Relaxed structures: Cmce BaB2Se6(001) on Pnma GeSe(001)

2 cells of BaB2Se6(001) on 2 of GeSe(001), with [010] along [010]; the film is strained by −1.6% and −3.4% in the plane and +1.4% along its normal. The learned potential PET-MAD placed the film on the substrate, for up to three pairs of terminations. DFT then relaxed up to 6 Å on each side of the interface, with the rest of the substrate held and the rest of the film rigid, and the same atoms of each slab alone.

The interface (16 B, 8 Ba, 40 Ge and 88 Se atoms), relaxed in r2SCAN+rVV10:
152
Lattice="7.5709 0 0 0 10.9043 0 0 0 57.6" pbc="T T F"
Ge 2.84 0.512 6.979
Ge 6.625 0.512 6.979
Se 0.948 1.534 8.339
Se 4.733 1.534 8.339
Se 2.836 9.196 8.259
Se 6.622 9.196 8.259
Ge 0.944 4.102 8.804
Ge 4.729 4.102 8.804
Ge 0.943 9.579 9.939
Ge 4.728 9.579 9.939
Se 2.836 3.809 10.473
Se 6.622 3.809 10.473
Se 0.948 7.088 10.553
Se 4.733 7.088 10.553
Ge 2.839 1.29 11.124
Ge 6.625 1.29 11.124
Ge 2.841 6.818 12.249
Ge 6.627 6.818 12.249
Se 0.946 1.612 12.811
Se 4.732 1.612 12.811
Se 2.839 9.292 12.914
Se 6.625 9.292 12.914
Ge 0.946 4.108 13.394
Ge 4.732 4.108 13.394
Ge 0.946 9.56 14.616
Ge 4.732 9.56 14.616
Se 2.839 3.84 15.096
Se 6.625 3.84 15.096
Se 0.946 7.064 15.199
Se 4.732 7.064 15.199
Ge 2.839 1.344 15.679
Ge 6.625 1.344 15.679
Ge 2.839 6.796 16.902
Ge 6.625 6.796 16.902
Se 0.946 1.612 17.382
Se 4.732 1.612 17.382
Se 2.839 9.292 17.485
Se 6.625 9.292 17.485
Ge 0.946 4.108 17.965
Ge 4.732 4.108 17.965
Ge 0.946 9.56 19.188
Ge 4.732 9.56 19.188
Se 2.839 3.84 19.667
Se 6.625 3.84 19.667
Se 0.946 7.064 19.771
Se 4.732 7.064 19.771
Ge 2.839 1.344 20.25
Ge 6.625 1.344 20.25
Ge 2.839 6.796 21.473
Ge 6.625 6.796 21.473
Se 0.946 1.612 21.953
Se 4.732 1.612 21.953
Se 2.839 9.292 22.056
Se 6.625 9.292 22.056
Ge 0.946 4.108 22.536
Ge 4.732 4.108 22.536
Ge 0.946 9.56 23.759
Ge 4.732 9.56 23.759
Se 2.839 3.84 24.238
Se 6.625 3.84 24.238
Se 0.944 7.07 24.317
Se 4.729 7.069 24.355
Ge 2.838 1.361 24.922
Ge 6.63 1.359 24.907
Ge 6.635 6.742 26.02
Ge 2.828 6.752 26.031
Se 0.939 1.639 26.634
Se 4.745 1.624 26.625
Se 2.805 9.308 26.639
Se 6.648 9.286 26.651
Ge 0.958 4.131 27.208
Ge 4.736 4.114 27.193
Ge 4.72 9.55 28.323
Ge 0.946 9.554 28.36
Se 4.707 6.988 28.58
Se 1.003 6.952 28.808
Se 2.851 3.706 28.883
Se 6.621 3.739 28.924
Ge 6.596 6.007 30.042
Ge 2.959 5.963 30.103
Se 4.305 10.404 32.092
Se 0.638 4.91 32.199
Se 5.722 7.115 32.377
Se 1.929 1.637 32.471
Se 5.758 2.805 32.455
Se 1.969 8.342 32.514
B 3.42 0.73 33.483
B 7.224 3.689 33.536
B 7.218 6.205 33.462
B 3.478 9.201 33.559
Ba 3.452 5.015 33.805
Ba 7.159 10.423 33.815
Se 4.751 1.924 34.422
Se 0.948 7.392 34.439
Se 0.988 2.507 34.469
Se 4.809 8.024 34.505
Se 6.52 4.978 35
Se 2.73 10.446 35.056
Se 2.613 5.002 37.246
Se 6.399 10.454 37.246
Se 1.003 1.851 37.737
Se 4.779 2.737 37.742
Se 4.788 7.303 37.737
Se 0.993 8.189 37.742
B 7.162 0.794 38.716
B 3.378 3.788 38.736
Ba 7.162 5.017 38.728
B 3.377 6.246 38.716
B 7.163 9.241 38.736
Ba 3.377 10.47 38.728
Se 5.766 1.854 39.707
Se 1.972 2.724 39.715
Se 1.981 7.306 39.707
Se 5.758 8.177 39.715
Se 4.136 5.033 40.21
Se 0.351 10.485 40.21
Se 0.349 5.03 42.46
Se 4.135 10.483 42.46
Se 1.981 1.855 42.965
Se 5.758 2.724 42.957
Se 5.766 7.307 42.965
Se 1.972 8.176 42.957
B 7.163 3.787 43.937
Ba 3.374 5.02 43.945
B 3.378 9.239 43.937
Ba 7.16 10.472 43.945
B 3.377 0.792 43.955
B 7.163 6.244 43.955
Se 4.793 1.842 44.935
Se 0.995 2.739 44.932
Se 1.007 7.294 44.935
Se 4.78 8.191 44.932
Se 6.398 5.001 45.426
Se 2.612 10.453 45.426
Se 2.802 5 47.632
Se 6.587 10.453 47.632
Se 1.018 1.955 48.226
Se 4.808 2.591 48.225
Se 4.803 7.407 48.226
Se 1.022 8.044 48.225
Ba 7.212 5 48.847
Ba 3.427 10.452 48.847
B 7.268 0.767 49.178
B 3.484 3.779 49.175
B 3.482 6.219 49.178
B 7.27 9.231 49.175
Se 5.772 1.664 50.186
Se 1.991 2.883 50.183
Se 1.987 7.116 50.186
Se 5.776 8.335 50.183
Se 4.338 4.999 50.592
Se 0.552 10.451 50.592

The strained slab of Cmce BaB2Se6(001) alone (16 B, 8 Ba and 48 Se atoms), relaxed in r2SCAN+rVV10:
72
Lattice="7.5709 0 0 0 10.9043 0 0 0 32" pbc="T T F"
Se 0.52 4.996 6.757
Se 4.306 10.449 6.756
Se 1.953 1.674 7.15
Se 5.739 2.867 7.151
Se 5.739 7.126 7.151
Se 1.955 8.319 7.153
B 3.438 0.76 8.168
B 7.223 3.781 8.169
B 7.223 6.211 8.169
B 3.439 9.234 8.169
Ba 3.388 4.997 8.471
Ba 7.173 10.448 8.471
Se 4.769 1.944 9.113
Se 0.985 2.597 9.113
Se 0.984 7.396 9.114
Se 4.77 8.05 9.113
Se 6.51 4.997 9.711
Se 2.725 10.45 9.711
Se 2.585 4.997 11.909
Se 6.37 10.45 11.909
Se 0.974 1.847 12.4
Se 4.75 2.733 12.406
Se 4.76 7.299 12.4
Se 0.965 8.185 12.406
B 7.134 0.79 13.379
B 3.349 3.784 13.399
Ba 7.133 5.013 13.392
B 3.348 6.242 13.379
B 7.135 9.236 13.399
Ba 3.348 10.465 13.392
Se 5.738 1.85 14.37
Se 1.944 2.72 14.379
Se 1.952 7.302 14.37
Se 5.729 8.173 14.379
Se 4.107 5.029 14.874
Se 0.322 10.481 14.874
Se 0.321 5.026 17.123
Se 4.106 10.479 17.123
Se 1.952 1.85 17.629
Se 5.729 2.72 17.621
Se 5.738 7.303 17.629
Se 1.944 8.172 17.621
B 3.349 0.788 18.619
B 7.135 3.783 18.6
Ba 3.346 5.016 18.608
B 7.134 6.24 18.619
B 3.349 9.235 18.6
Ba 7.131 10.468 18.608
Se 4.764 1.838 19.599
Se 0.966 2.735 19.595
Se 0.979 7.29 19.599
Se 4.752 8.187 19.595
Se 6.369 4.997 20.089
Se 2.584 10.449 20.089
Se 2.773 4.996 22.295
Se 6.559 10.449 22.295
Se 0.99 1.95 22.889
Se 4.779 2.587 22.888
Se 4.775 7.403 22.889
Se 0.994 8.04 22.888
Ba 7.184 4.996 23.51
Ba 3.398 10.448 23.51
B 7.239 0.763 23.841
B 3.456 3.775 23.839
B 3.454 6.215 23.841
B 7.241 9.227 23.839
Se 5.744 1.66 24.849
Se 1.962 2.878 24.846
Se 1.958 7.112 24.849
Se 5.748 8.331 24.846
Se 4.309 4.995 25.255
Se 0.524 10.447 25.255
